Relaxed structures: Pbam Pb3O4(110) on Fd-3m Si(111)

2 cells of Pb3O4(110) on 6 of Si(111), with [001] along [1-21]; the film is strained by −3.3% and −4.0% in the plane and +3.3% along its normal. The learned potential PET-MAD placed the film on the substrate, for up to three pairs of terminations. DFT then relaxed up to 6 Å on each side of the interface, with the rest of the substrate held and the rest of the film rigid, and the same atoms of each slab alone.

The strained slab of Pbam Pb3O4(110) alone (64 O and 48 Pb atoms), relaxed in r2SCAN+rVV10:
112
Lattice="0 6.6516 0 -11.5209 0 0 0 0 34.56" pbc="T T F"
O -8.64 1.687 6.686
O -8.64 5.012 6.686
Pb -1.424 0.022 6.789
Pb -1.424 3.348 6.788
Pb -7.121 0.024 6.903
Pb -7.121 3.35 6.903
O -3.773 0.023 7.204
O -3.773 3.348 7.204
O -11.027 0.024 8.185
O -11.028 3.35 8.185
O -1.728 1.685 8.301
O -1.729 5.011 8.301
Pb -9.656 1.687 8.547
Pb -9.656 5.013 8.547
Pb -3.888 1.686 8.597
Pb -3.888 5.011 8.597
O -6.015 1.686 8.866
O -6.015 5.012 8.866
O -8.289 0.024 8.974
O -8.289 3.35 8.975
O -3.953 0.023 10.074
O -3.952 3.349 10.075
Pb -0.645 0.024 10.366
Pb -0.645 3.35 10.366
Pb -6.346 0.022 10.465
O -10.583 1.687 10.517
Pb -6.346 3.348 10.465
O -10.583 5.013 10.517
O -5.044 1.695 12.418
O -5.044 5.021 12.418
Pb -9.279 0.046 12.522
Pb -9.279 3.372 12.522
Pb -3.457 0.026 12.606
Pb -3.457 3.351 12.606
O -0.156 0.029 12.916
O -0.156 3.354 12.916
O -7.326 0.043 13.992
O -7.326 3.368 13.992
O -9.624 1.694 14.113
O -9.624 5.02 14.113
Pb -5.978 1.7 14.384
Pb -0.214 1.695 14.381
Pb -5.978 5.026 14.384
Pb -0.214 5.021 14.381
O -2.327 1.701 14.65
O -2.327 5.027 14.65
O -4.628 0.03 14.779
O -4.628 3.356 14.779
O -0.279 0.033 15.846
O -0.279 3.359 15.846
Pb -8.498 0.046 16.166
Pb -2.667 0.027 16.243
Pb -8.498 3.371 16.166
Pb -2.667 3.352 16.243
O -6.912 1.701 16.352
O -6.912 5.027 16.352
O -1.337 1.695 18.209
O -1.337 5.021 18.209
Pb -5.572 0.046 18.314
Pb -5.572 3.372 18.314
Pb -11.27 0.026 18.398
Pb -11.27 3.351 18.398
O -7.969 0.029 18.708
O -7.969 3.354 18.708
O -3.619 0.043 19.784
O -3.619 3.368 19.784
O -5.916 1.694 19.905
O -5.916 5.02 19.905
Pb -8.028 1.695 20.173
Pb -2.27 1.7 20.176
Pb -8.028 5.021 20.173
Pb -2.27 5.026 20.176
O -10.141 1.701 20.441
O -10.141 5.027 20.441
O -0.92 0.03 20.571
O -0.92 3.356 20.571
O -8.093 0.033 21.638
O -8.093 3.359 21.638
Pb -10.481 0.027 22.035
Pb -4.791 0.046 21.958
Pb -10.481 3.352 22.035
Pb -4.791 3.371 21.958
O -3.204 1.701 22.144
O -3.204 5.027 22.144
O -9.192 1.707 24.037
O -9.192 5.032 24.037
Pb -1.873 0.052 24.096
Pb -1.873 3.378 24.096
Pb -7.602 0.044 24.172
Pb -7.602 3.37 24.172
O -4.292 0.046 24.476
O -4.292 3.372 24.476
O -11.471 0.045 25.583
O -11.471 3.371 25.583
O -2.228 1.711 25.687
O -2.228 5.037 25.687
Pb -10.111 1.707 26.016
Pb -4.357 1.708 25.952
Pb -10.111 5.033 26.016
Pb -4.357 5.034 25.952
O -6.521 1.707 26.244
O -6.521 5.033 26.244
O -8.742 0.043 26.378
O -8.742 3.369 26.378
O -4.474 0.045 27.345
O -4.474 3.371 27.345
Pb -1.133 0.044 27.673
Pb -1.133 3.37 27.673
Pb -6.829 0.044 27.762
Pb -6.829 3.37 27.762
O -11.14 1.708 27.878
O -11.14 5.034 27.878
